Relaxed structures from a DFT study of these cases:
- a 2-atom Al cluster on bare monoclinic HfO2(-111)
- a single Al adatom on bare monoclinic HfO2(-111)
- a 3-atom Al cluster on bare monoclinic HfO2(-111)
- a 4-atom Al cluster on bare monoclinic HfO2(-111)
- a 5-atom Al cluster on bare monoclinic HfO2(-111)
- a 6-atom Al cluster on bare monoclinic HfO2(-111)

They can include metastable forms and reference structures, such as a clean host or a free molecule. Learned potentials proposed many of the starting structures, and made any amorphous part.

A slab (Al5Hf36O72, net moment 1 μB), relaxed in r2SCAN+rVV10 with the first 36 atoms held:
113
Lattice="11.8704 0 0 -4.9449 11.0328 0 0 0 27.3" pbc="T T F"
O 7.924 3.174 2
O 2.319 6.852 2
O -3.286 10.529 2
O 10.59 0.416 2.448
O 4.985 4.093 2.448
O -0.62 7.771 2.448
O 4.385 0.5 2.553
O -1.22 4.177 2.553
O 5.045 7.855 2.553
O 8.164 0.628 2.949
Hf 9.442 2.306 2.904
O 2.559 4.306 2.949
Hf 3.837 5.984 2.904
O -3.046 7.983 2.949
Hf -1.768 9.662 2.904
O 1.771 1.988 3.136
O 8.036 5.665 3.136
O 2.431 9.343 3.136
Hf 3.79 2.556 3.16
Hf -1.815 6.234 3.16
Hf 4.451 9.911 3.16
Hf 6.25 0.095 3.445
Hf 0.579 0.316 3.425
Hf 0.645 3.772 3.445
Hf 6.844 3.994 3.425
Hf 6.91 7.45 3.445
Hf 1.239 7.671 3.425
O 5.826 2.098 3.943
O 0.221 5.776 3.943
O 6.486 9.454 3.943
O -0.571 2.208 4.154
O 5.695 5.886 4.154
O 0.09 9.564 4.154
O 8.513 3.06 4.492
O 2.908 6.738 4.492
O -2.697 10.416 4.492
O 3.732 2.888 5.123
O -1.869 6.561 5.133
O 4.391 10.258 5.132
O 6.636 0.157 5.503
O 1.027 3.857 5.498
O 7.299 7.536 5.5
O 0.229 0.271 5.738
O 6.489 3.945 5.731
O 0.894 7.623 5.727
Hf 5.5 2.022 6.04
Hf -0.123 5.699 6.034
Hf 6.134 9.39 6.035
O 4.228 0.42 6.231
O -1.389 4.111 6.243
O 4.872 7.783 6.179
Hf -0.284 2.256 6.315
Hf 5.983 5.919 6.27
Hf 0.372 9.595 6.276
Hf 8.527 3.516 6.512
Hf 2.939 7.204 6.476
O -1.578 9.03 6.546
Hf -2.674 10.884 6.477
O 9.657 1.681 6.586
O 4.036 5.355 6.57
Hf 2.77 3.758 6.73
Hf -2.839 7.437 6.736
Hf 8.383 0.105 6.769
O 1.783 1.829 7.046
O 8.035 5.511 7.043
O 2.419 9.187 7.068
O 7.237 1.923 7.242
O 1.61 5.595 7.279
O -3.988 9.29 7.281
O 4.482 2.89 7.609
O -1.058 6.609 7.642
O 5.164 10.221 7.638
O -0.207 2.713 8.327
O 6.012 6.423 8.27
O 0.359 9.944 8.335
O 3.194 7.238 8.589
O -2.365 10.926 8.609
O 8.827 3.588 8.688
O 2.433 3.678 8.837
O -3.167 7.378 8.816
O 3.062 11.013 8.849
Hf 2.139 9.078 9.245
Hf 1.415 1.749 9.277
Hf 7.669 5.454 9.31
Hf 2.001 5.68 9.33
Hf -3.601 9.351 9.336
Hf 7.589 2.018 9.44
O 6.421 3.801 9.438
O 5.625 1.422 9.605
Hf 4.45 3.211 9.587
Hf -1.121 6.95 9.607
O 0.255 0.093 9.653
O 0.911 7.501 9.735
Hf 5.148 10.486 9.655
O 0.098 5.175 9.835
O 6.383 8.784 9.844
Hf -0.588 10.848 9.831
O 9.709 1.547 9.925
Hf -1.259 3.593 9.917
Hf 5.078 7.094 9.887
O 3.864 5.286 10.208
O -1.715 8.986 10.239
O 3.255 1.648 10.311
O -2.331 5.453 10.27
O 3.914 8.923 10.293
O 6.594 6.224 10.768
O 0.446 2.626 10.856
O 1.121 10.113 10.872
Al 9.333 1.336 11.778
Al 6.979 0.164 11.972
Al -0.177 2.39 12.527
Al 7.149 2.567 12.658
Al 9.503 3.728 12.891

A slab (Al5Hf36O72, net moment 1 μB), relaxed in r2SCAN+rVV10 with the first 36 atoms held:
113
Lattice="11.8704 0 0 -4.9449 11.0328 0 0 0 27.3" pbc="T T F"
O 7.924 3.174 2
O 2.319 6.852 2
O -3.286 10.529 2
O 10.59 0.416 2.448
O 4.985 4.093 2.448
O -0.62 7.771 2.448
O 4.385 0.5 2.553
O -1.22 4.177 2.553
O 5.045 7.855 2.553
O 8.164 0.628 2.949
Hf 9.442 2.306 2.904
O 2.559 4.306 2.949
Hf 3.837 5.984 2.904
O -3.046 7.983 2.949
Hf -1.768 9.662 2.904
O 1.771 1.988 3.136
O 8.036 5.665 3.136
O 2.431 9.343 3.136
Hf 3.79 2.556 3.16
Hf -1.815 6.234 3.16
Hf 4.451 9.911 3.16
Hf 6.25 0.095 3.445
Hf 0.579 0.316 3.425
Hf 0.645 3.772 3.445
Hf 6.844 3.994 3.425
Hf 6.91 7.45 3.445
Hf 1.239 7.671 3.425
O 5.826 2.098 3.943
O 0.221 5.776 3.943
O 6.486 9.454 3.943
O -0.571 2.208 4.154
O 5.695 5.886 4.154
O 0.09 9.564 4.154
O 8.513 3.06 4.492
O 2.908 6.738 4.492
O -2.697 10.416 4.492
O 3.735 2.875 5.128
O -1.875 6.577 5.138
O 4.391 10.246 5.129
O 6.635 0.181 5.5
O 1.032 3.852 5.499
O 7.295 7.515 5.506
O 0.234 0.272 5.734
O 6.501 3.942 5.728
O 0.884 7.625 5.74
Hf 5.487 2.011 6.03
Hf -0.131 5.713 6.032
Hf 6.153 9.387 6.064
O 4.219 0.429 6.244
O -1.391 4.106 6.188
O 4.884 7.782 6.237
Hf -0.29 2.235 6.266
Hf 5.973 5.92 6.265
Hf 0.383 9.612 6.319
Hf 8.543 3.519 6.466
O 4.022 5.356 6.521
Hf 2.922 7.228 6.491
Hf -2.677 10.844 6.507
O 9.642 1.681 6.561
O -1.559 9.02 6.564
Hf 2.777 3.781 6.711
Hf 8.389 0.059 6.755
Hf -2.84 7.469 6.771
O 1.793 1.818 7.047
O 8.032 5.508 7.058
O 2.419 9.198 7.052
O 7.222 1.907 7.286
O 1.607 5.609 7.276
O -3.979 9.279 7.266
O 4.551 2.944 7.62
O 5.159 10.272 7.63
O -1.095 6.538 7.662
O -0.216 2.735 8.273
O 5.958 6.248 8.311
O 0.357 10.024 8.34
O 8.835 3.55 8.576
O 3.236 7.203 8.597
O -2.402 10.921 8.678
O 2.427 3.696 8.792
O -3.179 7.352 8.859
O 3.082 11.015 8.875
Hf 1.538 1.747 9.2
Hf 7.738 5.401 9.209
Hf 7.599 1.986 9.336
Hf 2 5.663 9.333
Hf 1.976 9.14 9.377
Hf -3.634 9.365 9.52
O 0.124 0.178 9.557
Hf 4.519 3.3 9.578
Hf -1.127 6.811 9.65
O 6.26 8.761 9.559
O 6.545 3.812 9.686
O 0.888 7.408 9.683
Hf 5.038 10.493 9.685
Hf -1.237 3.429 9.815
Hf 5 7.155 9.816
O 5.706 1.508 9.86
O 0.112 5.055 9.874
Hf -0.563 10.906 10.032
O 9.451 1.649 10.231
O 3.317 1.826 10.22
O 3.879 5.288 10.238
O -1.551 8.847 10.151
O 9.516 5.245 10.274
O 3.875 8.936 10.335
O 0.247 2.409 10.824
O 6.7 6.33 10.809
O 1.032 10.012 10.816
Al 0.138 0.735 11.48
Al 7.631 7.247 12.027
Al -2.096 8.741 11.979
Al 2.455 0.128 12.514
Al 7.267 9.613 12.751

A slab (Al5Hf36O72, net moment 1 μB), relaxed in r2SCAN+rVV10 with the first 36 atoms held:
113
Lattice="11.8704 0 0 -4.9449 11.0328 0 0 0 27.3" pbc="T T F"
O 7.924 3.174 2
O 2.319 6.852 2
O -3.286 10.529 2
O 10.59 0.416 2.448
O 4.985 4.093 2.448
O -0.62 7.771 2.448
O 4.385 0.5 2.553
O -1.22 4.177 2.553
O 5.045 7.855 2.553
O 8.164 0.628 2.949
Hf 9.442 2.306 2.904
O 2.559 4.306 2.949
Hf 3.837 5.984 2.904
O -3.046 7.983 2.949
Hf -1.768 9.662 2.904
O 1.771 1.988 3.136
O 8.036 5.665 3.136
O 2.431 9.343 3.136
Hf 3.79 2.556 3.16
Hf -1.815 6.234 3.16
Hf 4.451 9.911 3.16
Hf 6.25 0.095 3.445
Hf 0.579 0.316 3.425
Hf 0.645 3.772 3.445
Hf 6.844 3.994 3.425
Hf 6.91 7.45 3.445
Hf 1.239 7.671 3.425
O 5.826 2.098 3.943
O 0.221 5.776 3.943
O 6.486 9.454 3.943
O -0.571 2.208 4.154
O 5.695 5.886 4.154
O 0.09 9.564 4.154
O 8.513 3.06 4.492
O 2.908 6.738 4.492
O -2.697 10.416 4.492
O 3.722 2.905 5.131
O -1.876 6.574 5.138
O 4.41 10.254 5.126
O 6.635 0.178 5.49
O 1.036 3.835 5.511
O 7.313 7.54 5.505
O 0.239 0.27 5.733
O 6.495 3.958 5.733
O 0.876 7.629 5.73
Hf 5.464 2.046 6.038
Hf 6.157 9.369 6.032
Hf -0.113 5.704 6.065
O 4.206 0.423 6.176
O -1.385 4.098 6.214
O 4.868 7.798 6.169
Hf -0.278 2.249 6.277
Hf 5.977 5.949 6.306
Hf 0.366 9.607 6.269
O 9.643 1.677 6.549
Hf 8.529 3.538 6.479
Hf 2.916 7.195 6.466
Hf -2.67 10.888 6.489
O 4.052 5.367 6.589
O -1.567 9.032 6.601
Hf 8.382 0.101 6.699
Hf 2.791 3.773 6.788
Hf -2.815 7.415 6.774
O 2.424 9.206 7.011
O 1.752 1.834 7.101
O 8.017 5.51 7.077
O 7.22 1.914 7.256
O 1.637 5.61 7.253
O -3.989 9.281 7.303
O 4.5 2.851 7.633
O 5.204 10.259 7.643
O -1.128 6.517 7.663
O -0.303 2.627 8.333
O 6.058 6.534 8.297
O 0.439 10.127 8.296
O 8.84 3.533 8.578
O 3.266 7.36 8.572
O -2.363 10.93 8.612
O 8.044 0.017 8.79
O 2.42 3.665 8.885
O -3.195 7.362 8.902
Hf 2.179 9.127 9.191
Hf 1.465 1.787 9.311
Hf 7.575 1.98 9.305
Hf 7.591 5.442 9.288
Hf -3.612 9.373 9.347
O 6.491 3.742 9.427
Hf 2.111 5.75 9.422
O 0.776 7.521 9.42
Hf 5.171 10.653 9.597
O 0.257 0.172 9.714
Hf 4.463 3.13 9.717
Hf -1.228 6.857 9.719
Hf -1.327 3.448 9.82
O 0.078 5.084 9.812
O 4.152 5.235 9.807
O 5.734 1.365 9.905
Hf 4.955 7.297 9.898
O 6.379 8.863 9.928
Hf -0.573 10.777 9.866
O 9.477 1.628 10.233
O -1.762 9.009 10.236
O 9.439 5.272 10.282
O 3.957 9.194 10.278
O 3.244 1.565 10.357
O 0.947 9.659 10.843
O 0.42 2.81 10.878
O 6.4 6.089 10.856
Al 0.845 7.923 11.399
Al 0.791 4.487 11.55
Al 5.04 5.051 11.675
Al 2.741 6.314 12.238
Al 0.122 6.295 13.225

A slab (Al5Hf36O72, net moment 1 μB), relaxed in PBEsol with the first 36 atoms held:
113
Lattice="11.8704 0 0 -4.9449 11.0328 0 0 0 27.3" pbc="T T F"
O 7.924 3.174 2
O 2.319 6.852 2
O -3.286 10.529 2
O 10.59 0.416 2.448
O 4.985 4.093 2.448
O -0.62 7.771 2.448
O 4.385 0.5 2.553
O -1.22 4.177 2.553
O 5.045 7.855 2.553
O 8.164 0.628 2.949
Hf 9.442 2.306 2.904
O 2.559 4.306 2.949
Hf 3.837 5.984 2.904
O -3.046 7.983 2.949
Hf -1.768 9.662 2.904
O 1.771 1.988 3.136
O 8.036 5.665 3.136
O 2.431 9.343 3.136
Hf 3.79 2.556 3.16
Hf -1.815 6.234 3.16
Hf 4.451 9.911 3.16
Hf 6.25 0.095 3.445
Hf 0.579 0.316 3.425
Hf 0.645 3.772 3.445
Hf 6.844 3.994 3.425
Hf 6.91 7.45 3.445
Hf 1.239 7.671 3.425
O 5.826 2.098 3.943
O 0.221 5.776 3.943
O 6.486 9.454 3.943
O -0.571 2.208 4.154
O 5.695 5.886 4.154
O 0.09 9.564 4.154
O 8.513 3.06 4.492
O 2.908 6.738 4.492
O -2.697 10.416 4.492
O 3.733 2.888 5.123
O -1.871 6.558 5.133
O 4.388 10.254 5.131
O 6.634 0.157 5.501
O 1.025 3.858 5.497
O 7.295 7.537 5.498
O 0.232 0.27 5.735
O 6.491 3.944 5.728
O 0.895 7.622 5.724
Hf 5.498 2.017 6.033
Hf -0.126 5.693 6.027
Hf 6.13 9.386 6.029
O 4.224 0.418 6.223
O -1.392 4.109 6.241
O 4.869 7.781 6.18
Hf -0.281 2.257 6.312
Hf 5.985 5.92 6.267
Hf 0.373 9.596 6.273
Hf 8.522 3.514 6.51
Hf 2.934 7.202 6.475
Hf -2.679 10.882 6.476
O 9.657 1.681 6.581
O 4.037 5.355 6.573
O -1.577 9.029 6.55
Hf 2.771 3.758 6.733
Hf -2.84 7.439 6.739
Hf 8.383 0.108 6.771
O 1.779 1.829 7.046
O 8.029 5.51 7.046
O 2.413 9.185 7.067
O 7.237 1.921 7.239
O 1.611 5.591 7.273
O -3.988 9.286 7.277
O 4.48 2.88 7.608
O -1.064 6.601 7.636
O 5.161 10.219 7.634
O -0.204 2.723 8.322
O 6.013 6.426 8.268
O 0.366 9.97 8.326
O 3.192 7.241 8.588
O -2.371 10.927 8.608
O 8.826 3.592 8.685
O 2.433 3.678 8.835
O -3.17 7.373 8.815
O 3.06 11.014 8.844
Hf 2.139 9.077 9.239
Hf 1.41 1.744 9.273
Hf 7.667 5.449 9.309
Hf 2.004 5.682 9.322
Hf -3.601 9.35 9.33
Hf 7.594 2.021 9.436
O 6.418 3.798 9.432
O 5.632 1.426 9.647
Hf 4.447 3.208 9.583
Hf -1.125 6.947 9.598
Hf 5.146 10.484 9.65
O 0.253 0.089 9.66
O 0.905 7.501 9.712
O 0.1 5.179 9.842
O 6.383 8.783 9.849
Hf -0.588 10.846 9.828
O 9.72 1.55 9.896
Hf -1.256 3.596 9.907
Hf 5.079 7.093 9.881
O 3.862 5.285 10.201
O -1.718 8.982 10.228
O 3.254 1.647 10.301
O -2.331 5.449 10.276
O 3.914 8.924 10.292
O 6.588 6.216 10.765
O 0.446 2.629 10.851
O 1.104 10.088 10.867
Al 9.332 1.347 11.761
Al 6.982 0.171 11.939
Al -0.191 2.395 12.528
Al 7.137 2.582 12.63
Al 9.483 3.753 12.857

A slab (Al5Hf36O72, net moment 1 μB), relaxed in rev-vdW-DF2 with the first 36 atoms held:
113
Lattice="11.8704 0 0 -4.9449 11.0328 0 0 0 27.3" pbc="T T F"
O 7.924 3.174 2
O 2.319 6.852 2
O -3.286 10.529 2
O 10.59 0.416 2.448
O 4.985 4.093 2.448
O -0.62 7.771 2.448
O 4.385 0.5 2.553
O -1.22 4.177 2.553
O 5.045 7.855 2.553
O 8.164 0.628 2.949
Hf 9.442 2.306 2.904
O 2.559 4.306 2.949
Hf 3.837 5.984 2.904
O -3.046 7.983 2.949
Hf -1.768 9.662 2.904
O 1.771 1.988 3.136
O 8.036 5.665 3.136
O 2.431 9.343 3.136
Hf 3.79 2.556 3.16
Hf -1.815 6.234 3.16
Hf 4.451 9.911 3.16
Hf 6.25 0.095 3.445
Hf 0.579 0.316 3.425
Hf 0.645 3.772 3.445
Hf 6.844 3.994 3.425
Hf 6.91 7.45 3.445
Hf 1.239 7.671 3.425
O 5.826 2.098 3.943
O 0.221 5.776 3.943
O 6.486 9.454 3.943
O -0.571 2.208 4.154
O 5.695 5.886 4.154
O 0.09 9.564 4.154
O 8.513 3.06 4.492
O 2.908 6.738 4.492
O -2.697 10.416 4.492
O 3.729 2.89 5.137
O -1.873 6.561 5.147
O 4.386 10.258 5.147
O 6.64 0.159 5.515
O 1.03 3.861 5.51
O 7.301 7.539 5.513
O 6.487 3.943 5.748
O 0.892 7.619 5.745
O 0.227 0.267 5.756
Hf -0.125 5.696 6.048
Hf 5.498 2.019 6.055
Hf 6.13 9.389 6.052
O 4.222 0.417 6.242
O 4.866 7.78 6.197
Hf -0.28 2.257 6.336
O -1.395 4.108 6.259
Hf 5.985 5.921 6.292
Hf 0.374 9.596 6.296
Hf 8.519 3.51 6.532
Hf 2.931 7.198 6.496
Hf -2.681 10.877 6.497
O 9.657 1.676 6.61
O 4.036 5.349 6.593
O -1.577 9.022 6.569
Hf 8.381 0.099 6.802
Hf 2.769 3.749 6.761
Hf -2.841 7.431 6.766
O 1.781 1.825 7.071
O 8.029 5.508 7.072
O 2.414 9.183 7.1
O 7.23 1.916 7.278
O 1.604 5.587 7.315
O -3.995 9.28 7.319
O 4.485 2.874 7.65
O -1.058 6.594 7.682
O 5.164 10.208 7.68
O 6.005 6.422 8.312
O -0.207 2.716 8.359
O 0.352 9.952 8.368
O 3.198 7.237 8.625
O -2.367 10.921 8.644
O 8.83 3.592 8.724
O 2.433 3.672 8.88
O -3.168 7.366 8.861
O 3.06 11.008 8.897
Hf 1.407 1.743 9.328
Hf 2.135 9.075 9.294
Hf 7.665 5.449 9.358
Hf 2.001 5.676 9.376
Hf -3.604 9.344 9.385
Hf 7.595 2.012 9.496
O 6.419 3.796 9.495
Hf 4.445 3.202 9.641
O 0.251 0.087 9.718
O 5.628 1.419 9.691
Hf -1.127 6.94 9.659
Hf 5.142 10.484 9.712
O 0.903 7.498 9.783
O 0.097 5.168 9.901
Hf 5.072 7.087 9.945
O 6.38 8.776 9.914
Hf -0.592 10.836 9.888
O 9.716 1.548 9.974
Hf -1.261 3.582 9.966
O 3.853 5.283 10.28
O -1.725 8.977 10.304
O 3.248 1.638 10.378
O -2.339 5.439 10.355
O 3.904 8.916 10.367
O 6.596 6.213 10.833
O 0.441 2.617 10.915
O 1.113 10.091 10.93
Al 9.332 1.343 11.857
Al 6.968 0.157 12.059
Al -0.148 2.39 12.626
Al 7.107 2.607 12.708
Al 9.489 3.778 12.952

A slab (Al5Hf36O72, net moment 1 μB), relaxed in PBEsol with the first 36 atoms held:
113
Lattice="11.8704 0 0 -4.9449 11.0328 0 0 0 27.3" pbc="T T F"
O 7.924 3.174 2
O 2.319 6.852 2
O -3.286 10.529 2
O 10.59 0.416 2.448
O 4.985 4.093 2.448
O -0.62 7.771 2.448
O 4.385 0.5 2.553
O -1.22 4.177 2.553
O 5.045 7.855 2.553
O 8.164 0.628 2.949
Hf 9.442 2.306 2.904
O 2.559 4.306 2.949
Hf 3.837 5.984 2.904
O -3.046 7.983 2.949
Hf -1.768 9.662 2.904
O 1.771 1.988 3.136
O 8.036 5.665 3.136
O 2.431 9.343 3.136
Hf 3.79 2.556 3.16
Hf -1.815 6.234 3.16
Hf 4.451 9.911 3.16
Hf 6.25 0.095 3.445
Hf 0.579 0.316 3.425
Hf 0.645 3.772 3.445
Hf 6.844 3.994 3.425
Hf 6.91 7.45 3.445
Hf 1.239 7.671 3.425
O 5.826 2.098 3.943
O 0.221 5.776 3.943
O 6.486 9.454 3.943
O -0.571 2.208 4.154
O 5.695 5.886 4.154
O 0.09 9.564 4.154
O 8.513 3.06 4.492
O 2.908 6.738 4.492
O -2.697 10.416 4.492
O 3.734 2.876 5.128
O -1.877 6.575 5.137
O 4.392 10.248 5.128
O 6.634 0.183 5.498
O 1.029 3.854 5.497
O 7.294 7.518 5.505
O 0.234 0.27 5.729
O 6.501 3.941 5.724
O 0.884 7.622 5.736
Hf 5.484 2.007 6.023
Hf -0.135 5.709 6.027
Hf 6.151 9.382 6.056
O 4.215 0.427 6.235
O -1.395 4.103 6.186
O 4.879 7.78 6.223
Hf -0.287 2.237 6.265
Hf 5.975 5.922 6.261
Hf 0.385 9.614 6.314
Hf 8.537 3.516 6.465
O 4.025 5.355 6.53
Hf 2.918 7.224 6.49
Hf -2.684 10.845 6.505
O 9.644 1.681 6.568
O -1.558 9.022 6.566
Hf 2.775 3.78 6.715
Hf 8.389 0.06 6.756
Hf -2.838 7.473 6.773
O 1.786 1.821 7.046
O 2.418 9.197 7.047
O 8.026 5.507 7.056
O 7.223 1.907 7.281
O 1.607 5.604 7.274
O -3.979 9.278 7.266
O 4.543 2.934 7.616
O 5.155 10.257 7.627
O -1.099 6.538 7.657
O -0.214 2.745 8.271
O 5.965 6.281 8.302
O 0.366 10.037 8.329
O 8.834 3.556 8.577
O 3.23 7.205 8.596
O -2.398 10.93 8.668
O 2.427 3.69 8.798
O -3.182 7.354 8.857
O 3.081 11.018 8.87
Hf 1.532 1.743 9.209
Hf 7.737 5.402 9.202
Hf 7.601 1.991 9.329
Hf 2 5.664 9.327
Hf 1.973 9.136 9.369
O 0.116 0.174 9.525
Hf -3.623 9.376 9.511
Hf 4.513 3.298 9.572
Hf -1.133 6.812 9.646
O 6.272 8.766 9.609
O 6.536 3.816 9.662
O 0.885 7.407 9.679
Hf 5.034 10.493 9.676
Hf -1.237 3.433 9.81
Hf 4.999 7.156 9.813
O 5.71 1.519 9.873
O 0.108 5.061 9.88
Hf -0.556 10.913 10.013
O -1.539 8.859 10.108
O 9.45 1.653 10.229
O 3.317 1.822 10.24
O 3.879 5.289 10.227
O 9.511 5.251 10.276
O 3.873 8.938 10.326
O 0.24 2.412 10.82
O 6.687 6.315 10.805
O 1.023 10.004 10.809
Al 0.095 0.725 11.472
Al 7.66 7.267 11.974
Al -2.039 8.766 11.962
Al 2.47 0.176 12.438
Al 7.33 9.616 12.784

A slab (Al5Hf36O72, net moment 1 μB), relaxed in rev-vdW-DF2 with the first 36 atoms held:
113
Lattice="11.8704 0 0 -4.9449 11.0328 0 0 0 27.3" pbc="T T F"
O 7.924 3.174 2
O 2.319 6.852 2
O -3.286 10.529 2
O 10.59 0.416 2.448
O 4.985 4.093 2.448
O -0.62 7.771 2.448
O 4.385 0.5 2.553
O -1.22 4.177 2.553
O 5.045 7.855 2.553
O 8.164 0.628 2.949
Hf 9.442 2.306 2.904
O 2.559 4.306 2.949
Hf 3.837 5.984 2.904
O -3.046 7.983 2.949
Hf -1.768 9.662 2.904
O 1.771 1.988 3.136
O 8.036 5.665 3.136
O 2.431 9.343 3.136
Hf 3.79 2.556 3.16
Hf -1.815 6.234 3.16
Hf 4.451 9.911 3.16
Hf 6.25 0.095 3.445
Hf 0.579 0.316 3.425
Hf 0.645 3.772 3.445
Hf 6.844 3.994 3.425
Hf 6.91 7.45 3.445
Hf 1.239 7.671 3.425
O 5.826 2.098 3.943
O 0.221 5.776 3.943
O 6.486 9.454 3.943
O -0.571 2.208 4.154
O 5.695 5.886 4.154
O 0.09 9.564 4.154
O 8.513 3.06 4.492
O 2.908 6.738 4.492
O -2.697 10.416 4.492
O 3.73 2.874 5.143
O 4.388 10.249 5.143
O -1.881 6.576 5.152
O 6.638 0.184 5.513
O 1.034 3.854 5.511
O 7.299 7.518 5.519
O 0.231 0.268 5.748
O 6.498 3.938 5.745
O 0.881 7.621 5.758
Hf 5.484 2.009 6.046
Hf -0.134 5.711 6.047
Hf 6.151 9.385 6.079
O -1.397 4.102 6.206
O 4.877 7.779 6.247
O 4.212 0.425 6.263
Hf -0.288 2.237 6.287
Hf 5.975 5.922 6.285
Hf 0.386 9.614 6.343
Hf 8.535 3.511 6.486
O 4.023 5.349 6.546
Hf 2.915 7.218 6.512
Hf -2.686 10.836 6.527
O 9.641 1.676 6.585
O -1.56 9.014 6.588
Hf 2.774 3.771 6.743
Hf 8.388 0.051 6.785
Hf -2.843 7.462 6.802
O 1.784 1.814 7.079
O 8.027 5.505 7.089
O 2.42 9.193 7.076
O 7.215 1.901 7.322
O 1.601 5.599 7.313
O -3.986 9.272 7.304
O 4.548 2.928 7.661
O -1.095 6.528 7.698
O 5.162 10.256 7.669
O -0.231 2.726 8.316
O 5.954 6.263 8.345
O 0.355 10.018 8.379
O 8.835 3.551 8.613
O 3.236 7.199 8.632
O -2.396 10.918 8.714
O 2.424 3.683 8.839
O -3.182 7.349 8.907
O 3.079 11.01 8.917
Hf 1.522 1.736 9.252
Hf 7.732 5.398 9.256
Hf 7.592 1.984 9.383
Hf 1.998 5.657 9.381
Hf 1.973 9.135 9.429
O 0.12 0.165 9.602
Hf 4.503 3.286 9.633
Hf -3.624 9.362 9.578
O 6.53 3.81 9.731
Hf -1.132 6.803 9.697
O 0.884 7.402 9.738
O 6.268 8.759 9.661
Hf 5.035 10.489 9.738
O 5.697 1.503 9.927
Hf -1.245 3.421 9.876
O 0.108 5.046 9.937
Hf 4.995 7.145 9.875
Hf -0.572 10.898 10.086
O -1.546 8.84 10.202
O 9.434 1.651 10.304
O 3.295 1.814 10.316
O 9.503 5.243 10.349
O 3.868 5.281 10.306
O 3.87 8.928 10.406
O 0.248 2.401 10.89
O 6.691 6.32 10.871
O 1.028 9.998 10.882
Al 0.111 0.722 11.58
Al 7.64 7.212 12.12
Al -2.045 8.734 12.073
Al 2.487 0.162 12.582
Al 7.313 9.602 12.902

A slab (Al6Hf36O72), relaxed in r2SCAN+rVV10 with the first 36 atoms held:
114
Lattice="11.8704 0 0 -4.9449 11.0328 0 0 0 27.3" pbc="T T F"
O 7.924 3.174 2
O 2.319 6.852 2
O -3.286 10.529 2
O 10.59 0.416 2.448
O 4.985 4.093 2.448
O -0.62 7.771 2.448
O 4.385 0.5 2.553
O -1.22 4.177 2.553
O 5.045 7.855 2.553
O 8.164 0.628 2.949
Hf 9.442 2.306 2.904
O 2.559 4.306 2.949
Hf 3.837 5.984 2.904
O -3.046 7.983 2.949
Hf -1.768 9.662 2.904
O 1.771 1.988 3.136
O 8.036 5.665 3.136
O 2.431 9.343 3.136
Hf 3.79 2.556 3.16
Hf -1.815 6.234 3.16
Hf 4.451 9.911 3.16
Hf 6.25 0.095 3.445
Hf 0.579 0.316 3.425
Hf 0.645 3.772 3.445
Hf 6.844 3.994 3.425
Hf 6.91 7.45 3.445
Hf 1.239 7.671 3.425
O 5.826 2.098 3.943
O 0.221 5.776 3.943
O 6.486 9.454 3.943
O -0.571 2.208 4.154
O 5.695 5.886 4.154
O 0.09 9.564 4.154
O 8.513 3.06 4.492
O 2.908 6.738 4.492
O -2.697 10.416 4.492
O 3.739 2.877 5.127
O -1.88 6.575 5.132
O 4.392 10.248 5.13
O 6.638 0.185 5.504
O 1.032 3.846 5.5
O 7.296 7.519 5.506
O 0.234 0.271 5.734
O 6.501 3.941 5.726
O 0.884 7.626 5.741
Hf 5.492 2.015 6.03
Hf -0.134 5.715 6.037
Hf 6.151 9.389 6.062
O 4.218 0.43 6.232
O -1.387 4.098 6.19
O 4.882 7.782 6.228
Hf -0.289 2.236 6.277
Hf 5.971 5.922 6.26
Hf 0.382 9.614 6.314
Hf 8.549 3.521 6.47
O 4.023 5.354 6.528
Hf 2.922 7.225 6.489
Hf -2.674 10.848 6.498
O 9.64 1.684 6.573
O -1.56 9.022 6.569
Hf 2.776 3.776 6.709
Hf 8.394 0.059 6.761
Hf -2.83 7.454 6.769
O 1.789 1.818 7.049
O 8.018 5.508 7.053
O 2.415 9.199 7.056
O 7.23 1.922 7.289
O 1.613 5.607 7.267
O -3.974 9.279 7.268
O 4.544 2.93 7.622
O -1.122 6.52 7.641
O 5.16 10.262 7.633
O -0.227 2.704 8.299
O 5.963 6.272 8.306
O 0.362 10.052 8.332
O 8.852 3.601 8.604
O 3.235 7.206 8.593
O -2.398 10.925 8.674
O 2.424 3.688 8.791
O -3.189 7.34 8.875
O 3.076 11.024 8.874
Hf 1.529 1.74 9.21
Hf 7.707 5.417 9.2
Hf 7.598 2.001 9.334
Hf 1.998 5.659 9.323
Hf 1.988 9.154 9.367
O 0.145 0.158 9.525
Hf -3.623 9.36 9.468
Hf 4.507 3.296 9.58
O 6.53 3.812 9.647
O 0.899 7.416 9.64
O 6.284 8.76 9.596
Hf -1.086 6.839 9.674
Hf 5.042 10.507 9.701
O 0.101 5.039 9.815
Hf 4.986 7.167 9.823
O 5.713 1.51 9.882
Hf -1.225 3.416 9.863
Hf -0.558 10.903 10.016
O -1.558 8.861 10.096
O 9.447 1.651 10.214
O 3.317 1.817 10.231
O 3.866 5.286 10.23
O 3.872 8.949 10.331
O 9.482 5.263 10.377
O 0.257 2.358 10.841
O 6.607 6.272 10.798
O 1.014 9.995 10.813
Al 0.069 0.676 11.493
Al -2.038 8.489 11.916
Al 7.411 6.932 12.25
Al -2.108 5.807 12.316
Al -2.645 10.829 12.428
Al 7.095 9.415 12.614
